Relaxed structures: amorphous SiO2/HfO2 with an oxide layer of 50% Be and 50% Nd

Each slab has the added oxide between SiO2 below and HfO2 above. Learned potentials melted, quenched and relaxed it. DFT then relaxed only its middle, for up to 12 steps.

A slab (Be4Hf24Nd4O106Si24), relaxed in r2SCAN:
162
Lattice="10.5 0 0 0 10.5 0 0 0 29" pbc="T T F"
O 7.549 8.555 5.435
O 9.002 6.321 5.616
O 10.416 8.448 5.572
O 5.518 10.246 5.779
O 6.22 2.295 5.966
Si 8.935 7.883 5.976
O 3.552 1.296 6.076
O 8.865 1.651 6.159
O 2.024 6.709 6.229
O 2.268 9.375 6.188
O 0.997 1.225 6.305
O 8.237 4.099 6.426
O 0.493 4.634 6.374
Si 5.123 1.172 6.456
Si 1.264 8.144 6.475
Si 6.49 9.203 6.514
Si 9.44 5.14 6.644
Si 2.34 0.419 6.71
Si 7.66 2.62 6.678
Si 10.136 1.412 7.129
Si 1.809 5.321 7.095
O 3.163 4.462 7.397
O 5.609 8.139 7.369
O 8.773 8.165 7.584
O 7.305 10.165 7.562
O 9.89 0.076 8.008
O 0.75 8.021 8.024
O 5.156 1.197 8.094
O 9.471 5.821 8.122
O 10.246 2.674 8.158
O 2.434 0.303 8.32
O 7.465 2.416 8.282
Si 8.641 9.618 8.286
O 1.423 5.681 8.648
O 5.323 3.706 8.794
Si 4.047 4.688 8.789
O 4.529 6.225 8.8
Si 0.167 6.698 8.82
Si 5.025 7.752 8.845
Si 6.013 2.256 8.991
O 3.753 8.69 9.261
Si 2.814 9.962 9.65
Si 10.331 2.891 9.807
O 6.257 7.821 9.892
O 8.32 9.493 9.868
O 3.273 4.229 10.132
O 10.2 7.306 10.192
O 9.091 2.005 10.412
O 1.314 2.426 10.392
O 1.409 9.603 10.45
O 6.383 1.912 10.521
O 10.177 4.34 10.473
O 3.673 0.278 10.757
Si 7.197 8.772 10.794
Si 2.382 3.422 11.212
Si 7.765 2.378 11.257
O 7.637 3.996 11.526
Si 9.73 7.41 11.678
O 6.321 9.672 11.728
O 8.165 7.831 11.808
Be 0.214 4.418 11.963
Si 0.834 9.825 11.95
O 9.976 0.15 12.194
O 3.253 2.399 12.154
O 1.688 4.459 12.219
Si 3.38 0.808 12.268
O 9.783 5.965 12.394
O 0.345 8.304 12.496
Si 8.567 4.733 12.631
O 7.851 1.619 12.696
O 2.017 0.012 12.811
Be 5.343 9.59 12.863
O 9.711 3.722 13.152
Si 8.886 0.542 13.336
O 4.461 0.305 13.361
O 7.723 5.385 13.78
O 5.085 8.38 13.777
O 8.063 9.752 13.926
Nd 7.137 7.534 14.279
Nd 0.669 6.698 14.732
O 9.495 1.061 14.752
Nd 8.469 3.439 15.426
Nd 4.02 9.504 15.452
O 6.416 4.443 15.664
O 9.239 7.989 15.734
O 1.826 8.492 15.711
O 6.526 8.882 16.031
Hf 8.358 10.189 15.959
O 9.773 5.357 16.123
O 7.323 1.447 16.151
O 1.908 5.845 16.279
Be 9.114 6.711 16.805
O 7.586 6.526 17.344
O 4.857 0.109 17.419
O 10.115 2.979 17.366
Hf 6.105 4.995 17.406
O 10.047 10.302 17.384
O 2.21 10.48 17.439
O 4.99 6.843 17.499
Hf 1.034 8.714 17.535
O 2.127 3.257 17.585
Hf 0.82 4.924 17.597
O 4.95 3.187 17.654
Hf 1.131 1.585 17.94
Hf 6.356 1.62 17.945
O 7.415 10.144 17.892
O 7.518 3.663 18.024
O 10.297 6.99 17.974
Hf 6.59 8.217 17.972
O 2.676 8.402 18.719
O 2.544 5.261 18.995
Hf 3.739 10.368 19.049
Hf 9.086 3.181 19.146
Hf 3.615 3.409 19.094
Hf 3.825 6.768 19.152
O 8.187 8.282 19.25
Hf 8.96 10.229 19.209
Be 9.561 7.515 19.346
O 7.872 1.516 19.361
O 2.592 1.57 19.382
O 10.34 4.759 19.481
O 5.108 5.065 19.538
O 5.192 8.593 19.519
O 5.118 1.455 19.615
O 10.407 1.493 19.552
O 0.066 8.795 19.595
O 4.019 3.314 21.228
O 9.271 3.317 21.218
O 4.02 6.811 21.227
O 9.271 6.81 21.218
O 4.024 10.311 21.226
O 9.274 10.309 21.218
O 1.298 3.306 21.42
O 6.545 3.31 21.423
O 1.299 6.806 21.422
O 6.547 6.809 21.423
O 1.301 10.306 21.417
O 6.548 10.309 21.419
Hf 0.189 1.555 21.702
Hf 5.436 1.558 21.711
Hf 0.185 5.056 21.705
Hf 5.434 5.06 21.713
Hf 0.188 8.555 21.702
Hf 5.437 8.559 21.711
Hf 2.769 3.305 22.812
Hf 8.023 3.309 22.805
Hf 2.77 6.805 22.812
Hf 8.024 6.807 22.806
Hf 2.771 10.305 22.809
Hf 8.025 10.307 22.803
O 1.624 1.554 23.233
O 4.066 1.559 23.183
O 6.879 1.558 23.233
O 9.318 1.561 23.172
O 1.623 5.053 23.235
O 4.064 5.06 23.186
O 6.877 5.059 23.236
O 9.317 5.061 23.179
O 1.624 8.557 23.233
O 4.066 8.558 23.183
O 6.878 8.56 23.234
O 9.319 8.557 23.174

A slab (Be4Hf24Nd4O106Si24), relaxed in r2SCAN:
162
Lattice="10.5 0 0 0 10.5 0 0 0 29" pbc="T T F"
O 5.884 4.93 5.443
O 6.747 2.186 5.529
O 7.482 9.965 5.595
O 4.007 6.961 5.727
O 6.456 7.503 5.741
O 4.28 2.982 5.892
O 2.08 8.963 5.935
O 2.395 1.121 6.011
Si 5.82 3.424 6.098
O 1.711 3.65 6.095
O 1.597 6.34 6.064
Si 5.43 6.338 6.17
Si 7.099 0.85 6.395
Si 2.645 7.499 6.417
Si 7.484 8.54 6.407
Si 2.865 2.581 6.532
O 9.919 5.189 6.514
O 8.898 7.745 6.453
Si 1.023 4.974 6.706
Si 1.762 10.338 6.766
O 0.201 0.15 7.095
O 5.765 0.5 7.295
Si 9.241 6.435 7.344
O 8.332 1.097 7.415
O 6.34 3.605 7.639
O 5.428 6.012 7.785
O 7.943 5.783 8.035
O 2.886 7.628 8.021
O 7.07 8.876 7.955
O 3.097 2.569 8.131
Si 9.657 0.679 8.225
O 2.472 10.2 8.209
O 1.308 4.886 8.308
Si 6.574 5.019 8.422
O 10.321 6.966 8.465
Si 6.027 9.979 8.545
Si 3.154 8.936 8.943
O 10.076 2.051 9.02
O 4.735 9.194 9.073
O 9.398 10.005 9.338
Si 0.553 5.835 9.373
Si 3.261 2.592 9.727
O 6.567 0.228 9.864
O 6.411 5.002 10.004
O 4.152 1.3 10.111
O 9.898 5.067 10.18
O 1.808 2.578 10.409
O 4.081 3.861 10.386
O 1.615 6.468 10.385
Si 0.291 2.042 10.519
O 2.654 8.793 10.485
Si 5.621 1.14 10.811
O 6.335 2.584 10.828
Si 9.726 9.849 10.934
Si 5.599 3.994 10.952
O 0.317 0.561 11.187
Si 1.582 7.834 11.227
O 0.102 8.486 11.206
O 9.968 2.93 11.58
Si 9.833 4.542 11.717
O 8.617 9.879 12.088
O 5.41 0.61 12.277
O 8.348 4.887 12.275
O 5.773 4.452 12.505
O 0.467 5.175 12.593
O 1.971 7.5 12.79
Si 7.189 4.589 13.304
Be 1.087 6.199 13.418
Nd 5.829 9.399 13.439
Be 2.593 8.354 13.991
Nd 9.65 9.869 14.2
O 6.887 5.936 14.261
O 9.646 7.489 14.347
O 7.557 3.494 14.403
O 3.907 8.987 14.359
O 4.101 6.233 14.609
O 1.442 5.889 14.875
O 1.425 8.81 14.957
O 7.44 9.036 15.023
Si 5.511 5.819 15.242
O 0.977 0.776 15.306
O 2.333 3.076 15.383
O 8.327 0.916 15.483
O 5.666 0.244 15.639
Hf 8.123 7.276 15.678
O 5.101 4.341 15.771
Hf 2.982 4.985 15.845
Be 1.715 10.058 15.829
O 10.184 2.952 16.003
Be 7.223 10.404 15.989
Si 1.101 2.224 16.06
Hf 8.227 2.756 16.082
Hf 0.621 7.29 16.095
O 6.014 6.955 16.274
O 9.593 5.962 16.368
O 9.625 8.755 16.456
Nd 4.49 2.049 16.701
Nd 4.564 8.941 16.687
O 2.503 6.757 17.037
O 2.449 9.91 17.157
O 6.543 2.388 17.549
O 1.591 1.953 17.616
O 3.28 4.03 17.623
O 7.521 10.064 17.574
O 8.287 4.127 17.663
O 7.948 7.197 17.934
O 4.852 0.319 18.391
Hf 9.491 5.622 18.352
O 0.298 7.354 18.385
Hf 9.17 8.987 18.373
O 0.374 4.354 18.692
O 4.62 7.652 18.742
O 10.418 10.375 18.89
Hf 1.826 0.219 19.001
Hf 2.529 7.169 19.023
Hf 2.09 3.621 19.134
Hf 7.006 3.692 19.145
O 5.65 5.105 19.065
Hf 6.618 0.274 19.23
Hf 6.374 6.894 19.311
O 2.727 1.84 19.838
O 7.695 1.867 19.817
O 2.763 5.423 19.842
O 8.074 5.425 19.84
O 2.554 8.998 19.781
O 7.625 8.958 19.811
O 1.409 0.162 21.442
O 6.661 0.16 21.445
O 6.656 3.649 21.447
O 1.408 7.148 21.442
O 6.659 7.15 21.44
O 1.405 3.65 21.453
O 3.934 0.152 21.633
O 9.184 0.156 21.641
O 3.93 3.648 21.647
O 9.181 3.653 21.65
O 3.93 7.146 21.631
O 9.181 7.154 21.638
Hf 2.814 1.899 21.933
Hf 8.066 1.903 21.934
Hf 2.813 5.397 21.932
Hf 8.066 5.402 21.929
Hf 2.818 8.9 21.92
Hf 8.069 8.904 21.928
Hf 5.4 0.149 23.024
Hf 0.153 0.153 23.027
Hf 5.401 3.647 23.029
Hf 0.15 3.652 23.036
Hf 5.399 7.147 23.019
Hf 0.15 7.152 23.025
O 1.442 1.899 23.406
O 6.69 1.901 23.404
O 1.44 5.404 23.403
O 6.689 5.401 23.396
O 1.442 8.904 23.387
O 4.251 8.897 23.445
O 6.689 8.9 23.391
O 4.25 1.895 23.459
O 9.502 1.902 23.463
O 4.251 5.402 23.455
O 9.5 5.407 23.457
O 9.503 8.903 23.456

A slab (Be4Hf24Nd4O106Si24), relaxed in r2SCAN:
162
Lattice="10.5 0 0 0 10.5 0 0 0 28" pbc="T T F"
O 0.84 8.941 5.108
O 9.098 7.178 5.351
O 5.346 7.885 5.427
O 3.725 9.862 5.371
O 8.989 4.465 5.613
O 6.382 10.398 5.562
O 1.665 0.791 5.675
O 8.192 1.866 5.768
O 2.261 3.598 5.839
O 4.191 5.452 5.803
O 6.791 5.821 5.828
Si 2.143 9.735 5.812
Si 9.937 8.491 5.887
Si 5.168 9.394 5.995
O 8.937 9.77 5.977
Si 8.383 5.905 6.097
Si 5.375 6.476 6.226
Si 7.77 0.373 6.276
Si 1.586 2.216 6.437
Si 9.028 3.075 6.465
O 0.037 2.566 6.643
Si 2.922 4.879 6.631
O 1.899 6.135 6.87
O 2.336 8.826 7.173
O 10.449 7.977 7.342
Si 1.474 7.513 7.65
O 5.347 9.317 7.623
O 8.534 5.994 7.722
O 2.355 1.893 7.824
O 5.153 6.781 7.823
O 7.542 0.557 7.871
O 8.458 3.424 7.962
O 3.437 4.273 8.062
Si 5.214 8.133 8.738
Si 8.52 4.809 8.833
Si 2.932 2.97 8.877
O 1.415 7.51 9.246
Si 7.59 0.749 9.476
O 4.219 2.236 9.485
O 3.872 7.877 9.635
O 9.949 5.032 9.692
O 6.373 8.176 9.822
O 7.321 4.692 9.9
O 6.094 0.557 10.071
O 8.027 2.193 10.148
O 1.851 3.09 10.052
O 8.695 10.239 10.073
Si 2.555 7.322 10.377
Si 5.073 1.639 10.694
O 2.078 5.76 10.781
Si 7.302 3.424 10.909
O 0.133 1.295 10.973
Si 0.436 5.362 10.95
Si 9.653 0.033 11.344
O 5.821 2.956 11.316
Si 6.58 7.553 11.335
Si 1.107 2.529 11.38
O 8.114 7.16 11.374
O 2.474 8.227 11.715
O 10.365 9.127 11.721
O 4.244 0.948 11.876
O 0.475 3.972 11.884
O 5.532 6.412 11.86
O 0.014 6.521 12.009
Be 9.321 7.628 12.125
O 7.987 3.863 12.303
Be 1.152 8.61 12.414
O 6.349 8.742 12.505
O 8.741 0.492 12.608
O 1.974 1.965 12.604
Si 3.485 1.632 13.188
Nd 4.193 8.537 13.579
O 4.133 3.001 13.66
Nd 5.183 5.012 13.677
O 8.794 8.027 13.688
Be 7.227 8.161 13.684
Si 8.356 3.823 13.858
O 1.253 8.365 13.925
Nd 1.378 5.828 13.962
O 3.519 6.455 14.075
O 3.365 0.342 14.188
Si 8.948 0.778 14.184
O 9.281 2.423 14.205
O 9.602 4.738 14.269
Be 10.41 3.482 14.673
O 6.298 7.44 14.703
O 10.281 0.088 14.797
O 7.058 3.919 14.779
O 7.64 0.359 14.993
O 1.288 3.695 15.143
Hf 10.073 8.53 15.105
O 0.432 6.798 15.828
Nd 2.058 0.347 16.134
O 5.529 5.448 16.479
O 8.54 8.549 16.56
O 3.241 8.819 16.605
O 5.863 2.079 16.727
O 3.268 2.242 16.709
Hf 6.752 7.283 16.659
O 8.361 2.314 16.801
O 8.104 5.657 16.807
O 5.981 9.26 16.763
Hf 7.06 0.508 16.95
O 2.702 5.577 16.92
Hf 6.901 3.89 16.958
O 0.567 9.207 17.005
Hf 1.864 3.622 17.062
Hf 1.824 7.446 17.215
O 0.731 1.819 17.369
O 0.159 4.162 18.053
Hf 4.33 5.557 18.234
Hf 4.462 2.045 18.313
Hf 9.597 2.315 18.296
Hf 9.39 5.682 18.334
O 5.479 7.279 18.274
Hf 9.525 8.887 18.308
Hf 4.499 9.173 18.267
O 8.594 0.306 18.526
O 5.531 3.886 18.492
O 0.258 7.201 18.534
O 5.699 0.39 18.603
O 3.129 0.292 18.653
O 3.016 3.798 18.806
O 8.213 3.923 18.78
O 3.045 7.385 18.83
O 8.191 7.398 18.805
O 4.189 2.099 20.431
O 9.438 2.11 20.423
O 4.191 5.605 20.43
O 9.441 5.596 20.423
O 4.187 9.101 20.431
O 9.435 9.098 20.422
O 1.663 2.104 20.617
O 6.911 2.103 20.617
O 1.666 5.604 20.622
O 6.914 5.602 20.615
O 1.661 9.103 20.617
O 6.91 9.104 20.618
Hf 2.78 0.353 20.913
Hf 8.027 0.353 20.906
Hf 2.783 3.853 20.913
Hf 8.034 3.853 20.908
Hf 2.782 7.354 20.915
Hf 8.03 7.353 20.905
Hf 0.196 2.102 22.007
Hf 5.449 2.101 22.013
Hf 0.195 5.6 22.009
Hf 5.451 5.601 22.011
Hf 0.194 9.101 22.006
Hf 5.445 9.101 22.014
O 1.344 0.352 22.435
O 4.154 0.351 22.385
O 6.597 0.353 22.438
O 9.404 0.354 22.371
O 1.348 3.851 22.437
O 4.16 3.854 22.383
O 6.601 3.852 22.436
O 9.407 3.855 22.384
O 1.346 7.354 22.438
O 4.157 7.354 22.387
O 6.599 7.351 22.434
O 9.405 7.35 22.375

A slab (Be4Hf24Nd4O106Si24), relaxed in r2SCAN:
162
Lattice="10.5 0 0 0 10.5 0 0 0 29" pbc="T T F"
O 9.739 0.756 5.461
O 1.187 9.284 5.591
O 9.006 8.667 5.789
O 8.738 3.546 5.888
O 8.251 6.157 5.872
Si 10.173 9.781 6.047
O 2.245 6.961 6.248
O 3.973 8.956 6.19
O 6.047 0.08 6.306
Si 9.345 2.083 6.372
O 5.645 2.652 6.397
O 3.972 4.904 6.397
O 6.487 8.022 6.459
Si 2.411 8.58 6.462
Si 8.047 7.609 6.586
Si 8.325 4.835 6.809
O 3.032 2.526 6.915
Si 5.438 9.182 6.865
O 0.265 2.458 7.038
Si 4.377 3.445 7.029
Si 6.451 1.424 7.109
O 8.058 1.578 7.232
Si 2.793 5.747 7.176
O 1.712 4.614 7.648
Si 1.647 2.975 7.67
O 6.914 4.845 7.656
O 10.213 9.863 7.668
O 9.506 5.06 7.922
O 2.159 9.079 7.998
O 8.411 7.379 8.195
O 3.34 6.514 8.489
O 5.422 9.258 8.508
O 5.941 1.275 8.642
O 4.755 3.789 8.589
O 0.404 7.352 8.591
Si 0.667 8.96 8.612
Si 9.608 6.411 8.82
Si 6.05 4.673 9.037
O 1.731 2.239 9.099
O 5.562 6.112 9.616
Si 5.944 10.454 9.59
Si 3.967 6.483 9.963
O 0.61 9.388 10.12
O 7.321 9.815 10.086
O 10.409 3.546 10.295
O 6.96 4.118 10.261
O 9.4 6.052 10.367
Si 1.036 2.402 10.552
O 3.262 5.195 10.677
O 4.109 7.726 10.912
O 5.057 0.051 10.973
Nd 6.342 8.087 11.135
Si 10.001 4.807 11.22
O 0.34 1.126 11.271
Si 0.279 10.009 11.534
O 2.13 3.023 11.614
Si 7.235 4.492 11.831
Si 2.36 4.625 11.85
O 0.866 5.283 11.945
O 9.423 9.323 12.108
O 8.829 4.289 12.184
O 6.855 6 12.248
Be 4.804 0.483 12.437
O 1.401 9.544 12.586
O 6.433 3.442 12.718
O 3.45 0.435 13.303
O 3.066 4.917 13.283
O 7.356 8.355 13.324
Si 8.985 8.433 13.405
O 5.787 1.123 13.49
O 9.172 6.769 13.476
Be 7.427 6.687 13.586
Si 2.039 10.328 13.84
Si 6.765 2.357 13.892
O 8.354 2.095 14.064
O 1.137 1.081 14.342
O 1.036 6.225 14.593
Si 2.18 5.053 14.672
Be 9.825 5.863 14.655
O 9.801 8.988 14.7
Nd 3.761 2.285 14.778
O 1.601 3.548 14.829
Hf 10.161 2.472 14.872
O 6.998 6.292 15.032
O 2.141 9.25 15.091
O 6.006 2.978 15.22
O 9.693 4.432 15.362
Hf 0.712 7.954 15.681
O 3.256 5.351 15.837
O 9.413 6.784 16.077
Be 7.85 6.944 16.107
O 3.872 0.645 16.217
O 9.706 1.526 16.48
Nd 5.943 4.966 16.575
O 1.204 6.57 17.303
Nd 5.861 10.3 17.305
O 4.078 3.463 17.398
Hf 9.761 5.18 17.412
O 4.113 8.729 17.441
O 0.77 9.104 17.424
O 8 4.195 17.54
O 7.218 6.991 17.509
O 0.908 3.994 17.623
O 8.105 9.593 17.607
Hf 2.724 10.236 17.563
Hf 9.827 0.13 17.87
Hf 2.753 5.107 17.875
O 1.282 1.031 18.242
O 4.581 6.018 18.175
O 6.436 1.707 18.373
O 4.049 0.688 18.764
O 9.58 6.69 18.884
Hf 7.988 8.07 18.98
Hf 4.576 2.556 19.074
Hf 7.844 2.938 19.089
Hf 0.873 7.711 19.089
Hf 4.218 7.703 19.133
O 9.401 1.532 19.197
Hf 0.738 2.709 19.16
O 2.481 6.479 19.449
O 6.075 8.816 19.46
O 2.534 9.057 19.497
O 2.642 3.627 19.552
O 6.107 3.889 19.646
O 9.659 4.02 19.567
O 9.74 9.178 19.58
O 0.847 2.68 21.232
O 4.372 2.681 21.234
O 7.86 2.678 21.237
O 0.862 7.931 21.23
O 4.382 7.932 21.227
O 7.872 7.93 21.232
O 0.864 5.206 21.43
O 4.37 5.207 21.431
O 7.866 5.209 21.436
O 0.863 10.459 21.423
O 4.367 10.46 21.421
O 7.866 10.46 21.43
Hf 2.614 4.1 21.714
Hf 6.117 4.095 21.723
Hf 9.611 4.094 21.721
Hf 2.616 9.349 21.707
Hf 6.118 9.345 21.711
Hf 9.613 9.345 21.713
Hf 0.859 1.432 22.815
Hf 4.364 1.431 22.816
Hf 7.862 1.431 22.823
Hf 0.868 6.683 22.816
Hf 4.372 6.685 22.815
Hf 7.87 6.685 22.822
O 2.613 0.29 23.233
O 6.109 0.285 23.238
O 9.614 0.285 23.24
O 2.606 2.73 23.182
O 6.111 2.728 23.2
O 9.605 2.728 23.198
O 2.619 5.544 23.239
O 6.117 5.54 23.247
O 9.621 5.538 23.244
O 2.623 7.983 23.179
O 6.122 7.982 23.19
O 9.618 7.981 23.193

A slab (Be4Hf24Nd4O106Si24), relaxed in r2SCAN:
162
Lattice="10.5 0 0 0 10.5 0 0 0 28" pbc="T T F"
O 8.508 2.124 5.112
O 8 7.351 5.122
O 0.157 7.94 5.079
O 2.84 7.321 5.162
O 0.565 1.267 5.266
O 5.411 6.386 5.327
O 2.162 9.77 5.276
O 5.884 2.443 5.351
O 3.276 1.653 5.482
O 7.429 4.682 5.48
O 9.048 9.944 5.477
Si 9.534 1 5.744
Si 1.643 8.293 5.659
Si 9.2 8.319 5.728
Si 7.337 3.072 5.785
Si 6.974 6.236 5.798
Si 1.981 0.748 5.891
Si 3.934 6.487 6.021
O 3.195 5.057 6.246
Si 4.66 1.943 6.301
O 4.979 0.571 7.117
O 9.583 1.3 7.348
O 9.196 7.953 7.331
O 1.437 8.235 7.256
O 7.467 2.858 7.393
O 4.41 3.12 7.39
O 7.012 6.582 7.399
O 1.915 0.639 7.537
Si 3.121 4.091 7.534
O 4.149 7.168 7.463
O 1.792 3.168 7.666
O 7.395 0.229 7.963
Si 8.22 1.629 8.151
Si 5.835 0.018 8.37
Si 8.152 7.243 8.36
Si 1.863 1.843 8.628
O 8.883 5.85 8.777
O 5.406 9.033 8.832
O 3.18 4.96 8.883
Si 4.424 7.735 8.922
Si 1.44 7.957 8.851
O 0.877 6.463 9.257
O 2.952 8.152 9.434
O 5.71 1.204 9.476
O 3.231 1.867 9.491
O 8.48 2.099 9.661
O 7.902 8.054 9.737
O 0.551 9.022 9.701
O 0.76 1.687 9.792
Si 10.048 5.744 9.869
O 4.989 6.521 9.884
O 10.124 4.176 10.248
Si 4.036 5.209 10.215
Si 4.615 2.051 10.313
O 4.745 3.763 10.557
Si 9.058 3.074 10.794
O 9.514 6.519 11.189
Si 8.46 7.765 11.28
Si 0.547 9.136 11.332
Si 0.878 1.657 11.436
O 3.105 5.661 11.48
O 7.812 3.729 11.612
O 4.693 1.485 11.777
O 9.467 8.974 11.803
O 0.968 0.094 11.878
O 9.873 2.2 11.916
O 1.635 8.065 11.867
O 1.91 2.587 12.155
O 7.271 7.521 12.303
Si 2.497 6.841 12.513
Nd 3.871 3.039 13.11
Si 7.453 3.777 13.192
O 1.378 6.079 13.394
O 3.766 7.311 13.376
O 5.985 4.334 13.462
Nd 5.867 6.677 13.81
O 8.111 2.422 13.94
O 8.552 4.757 13.969
Be 9.418 3.355 14.074
Nd 8.611 0.105 14.773
O 4.291 1.591 14.806
O 3.072 4.425 14.917
Be 9.066 7.461 14.974
O 9.995 8.703 15.002
O 10.428 3.72 15.151
Hf 1.402 5.356 15.184
O 7.539 7.557 15.249
O 6.564 10.201 15.225
Be 5.408 0.765 15.442
Be 9.157 4.948 15.477
O 9.859 6.323 15.702
Nd 3.526 2.87 16.617
O 1.875 6.881 16.608
O 5.073 7.069 16.692
O 5.657 1.583 16.844
O 1.42 1.654 16.801
O 8.707 1.676 16.781
O 5.51 4.261 16.924
O 8.604 4.345 16.882
Hf 0.093 8.297 16.933
Hf 6.716 8.48 16.87
O 1.751 9.439 16.933
O 8.68 9.394 16.996
O 4.936 9.579 16.994
O 1.499 4.303 17.06
Hf 10.457 2.901 17.276
Hf 3.429 8.24 17.3
Hf 7.034 2.959 17.405
O 7.166 6.838 18.143
Hf 5.23 5.63 18.331
Hf 1.681 0.402 18.428
O 10.402 6.788 18.367
Hf 8.704 0.316 18.497
Hf 5.195 0.427 18.521
O 3.452 1.442 18.535
Hf 1.783 5.62 18.508
Hf 8.737 5.645 18.522
O 3.461 6.827 18.7
O 10.384 1.522 18.786
O 3.498 4.368 18.849
O 6.877 9.522 18.823
O 10.464 9.481 18.824
O 7.046 1.601 18.888
O 10.367 4.237 18.941
O 6.997 4.336 18.967
O 3.388 9.462 18.966
O 1.698 0.157 20.58
O 5.196 0.164 20.576
O 8.692 0.16 20.577
O 1.697 5.409 20.581
O 5.194 5.415 20.578
O 8.696 5.409 20.576
O 1.695 2.88 20.772
O 5.195 2.887 20.77
O 8.696 2.883 20.772
O 1.695 8.13 20.774
O 5.195 8.137 20.777
O 8.695 8.132 20.767
Hf 3.444 4 21.062
Hf 6.946 4.001 21.059
Hf 10.446 3.997 21.062
Hf 3.444 9.249 21.064
Hf 10.446 9.246 21.059
Hf 6.946 9.251 21.06
Hf 1.695 1.41 22.164
Hf 5.195 1.414 22.16
Hf 8.694 1.411 22.162
Hf 1.694 6.66 22.165
Hf 5.194 6.664 22.165
Hf 8.695 6.663 22.159
O 3.446 0.118 22.537
O 6.945 0.119 22.535
O 10.444 0.116 22.53
O 3.446 5.368 22.537
O 6.946 5.369 22.533
O 10.445 5.367 22.533
O 3.444 2.56 22.588
O 6.944 2.561 22.585
O 10.445 2.558 22.591
O 3.443 7.809 22.592
O 6.948 7.811 22.587
O 10.442 7.809 22.588

A slab (Be4Hf24Nd4O106Si24), relaxed in r2SCAN:
162
Lattice="10.5 0 0 0 10.5 0 0 0 29" pbc="T T F"
O 2.934 7.616 5.341
O 2.021 5.082 5.495
O 2.283 10.496 5.71
O 10.009 3.853 5.86
O 4.697 5.555 5.9
Si 3.159 6.142 6.025
O 1.854 2.555 6.115
O 7.084 4.106 6.116
Si 2.674 8.983 6.223
Si 1.091 3.98 6.293
O 6.705 0.15 6.474
Si 2.622 1.268 6.693
O 4.266 1.364 6.681
Si 8.585 3.684 6.707
O 9.384 10.019 6.67
Si 6.032 5.204 6.79
O 4.204 9.258 6.801
O 6.965 6.523 7.043
Si 5.177 0.056 7.08
O 8.49 2.088 7.051
O 1.292 8.655 7.055
Si 8.154 0.487 7.201
O 9.471 7.399 7.273
Si 10.236 8.835 7.466
O 2.877 6.383 7.613
O 1.141 4.42 7.86
O 8.774 4.814 7.887
Si 8.352 6.4 7.906
O 2.164 1.002 8.253
O 5.543 4.683 8.263
O 5.476 10.496 8.643
Si 2.068 5.465 8.676
O 8.065 0.122 8.779
O 10.206 9.215 9.047
O 8.306 6.863 9.445
O 3.271 4.931 9.63
O 10.314 1.15 9.702
Si 1.414 1.449 9.699
Si 4.881 4.896 9.701
O 1.223 6.41 9.694
Si 9.327 10.366 9.753
O 1.669 2.95 10.128
Si 5.501 10.192 10.202
O 5.5 6.259 10.283
O 6.262 8.789 10.527
O 5.096 3.615 10.662
O 6.08 1.117 10.768
O 4.042 9.838 10.805
O 8.611 4.662 10.851
Si 8.711 6.241 10.88
O 1.937 0.657 11.11
O 8.734 9.838 11.131
Si 1.151 7.039 11.186
Si 6.11 7.371 11.284
O 1.735 8.54 11.324
Si 5.714 2.458 11.609
O 10.074 6.88 11.584
Si 2.688 9.814 11.674
O 7.572 6.916 11.866
Be 8.102 4.076 12.145
Nd 2.365 3.186 12.228
O 2.012 6.163 12.28
O 6.91 3.095 12.47
O 4.448 1.984 12.577
O 5.172 7.323 12.591
Si 8.25 10.168 12.654
O 8.817 1.192 12.785
O 6.61 10.238 12.918
O 3.132 9.847 13.26
O 0.504 2.761 13.414
O 8.515 4.747 13.441
O 8.775 9.063 13.638
Hf 5.108 0.46 13.856
Si 9.851 1.724 13.899
Si 2.246 6.118 13.931
Si 5.255 6.621 14.077
O 2.429 4.561 14.177
O 5.617 5.07 14.23
Nd 8.89 6.955 14.241
O 0.114 0.415 14.45
O 3.587 7.022 14.421
O 0.939 6.688 14.723
Be 3.315 8.893 14.675
Hf 7.269 3.784 14.769
O 6.056 1.767 14.926
O 6.374 7.438 14.923
O 9.001 2.545 15.029
O 4.756 9.425 15.183
Be 6.144 8.787 15.591
Nd 0.578 3.885 15.737
O 8.253 5.337 15.827
O 2.202 8.967 15.852
Be 1.034 7.605 16.121
Hf 0.614 10.401 16.24
O 10.089 8.379 16.309
O 1.303 1.835 16.444
O 7.117 9.573 16.493
O 6.889 3.409 16.835
O 3.993 0.818 16.935
O 2.576 4.05 17.008
Nd 6.241 1.2 17.13
O 1.539 6.8 17.383
O 9.587 0.234 17.593
O 9.741 4.004 17.707
Hf 7.757 4.974 17.744
O 4.31 7.388 17.714
Hf 8.585 8.878 17.747
Hf 3.383 9.249 17.77
Hf 2.833 2.129 17.902
O 7.671 7.09 17.979
Hf 3.598 5.401 18.081
O 1.714 10.398 18.08
O 5.792 5.473 18.412
O 5.174 9.624 18.641
O 4.295 3.521 18.717
Hf 5.947 7.595 19.116
O 10.215 8.7 19.116
Hf 0.813 7.007 19.236
Hf 0.14 0.235 19.402
O 1.319 2.114 19.387
Hf 10.274 3.58 19.544
O 2.185 5.382 19.48
O 2.623 8.429 19.549
O 7.442 9.25 19.513
O 3.801 1.208 19.593
O 9.264 1.832 19.731
O 7.623 4.372 19.778
O 9.924 5.569 19.793
Hf 5.574 4.065 20.223
Hf 5.458 0.141 20.453
O 6.385 2.059 20.458
O 4.553 5.91 20.468
O 7.029 7.035 20.819
O 5.027 8.595 21.08
O 1.5 10.404 21.079
O 1.135 3.76 21.204
O 1.354 7.019 21.219
O 9.511 10.379 21.203
Hf 2.711 1.768 21.341
Hf 8.317 1.625 21.493
O 3.759 3.586 21.494
Hf 2.654 5.38 21.518
Hf 8.35 5.447 21.459
O 9.396 7.238 21.457
Hf 2.942 8.804 21.527
O 9.005 3.543 21.698
O 3.938 0.228 21.765
O 7.01 0.041 21.862
Hf 8.013 8.747 21.864
O 6.441 4.96 22.238
Hf 5.567 6.824 22.317
O 3.572 6.971 22.579
Hf 0.318 10.477 22.792
Hf 0.142 3.592 22.898
Hf 0.257 7.13 22.918
O 1.53 1.809 23.004
O 9.526 1.627 23.186
O 1.523 5.235 23.227
O 9.547 5.418 23.239
O 1.611 8.856 23.158
O 6.843 7.951 23.269
O 9.584 8.888 23.342
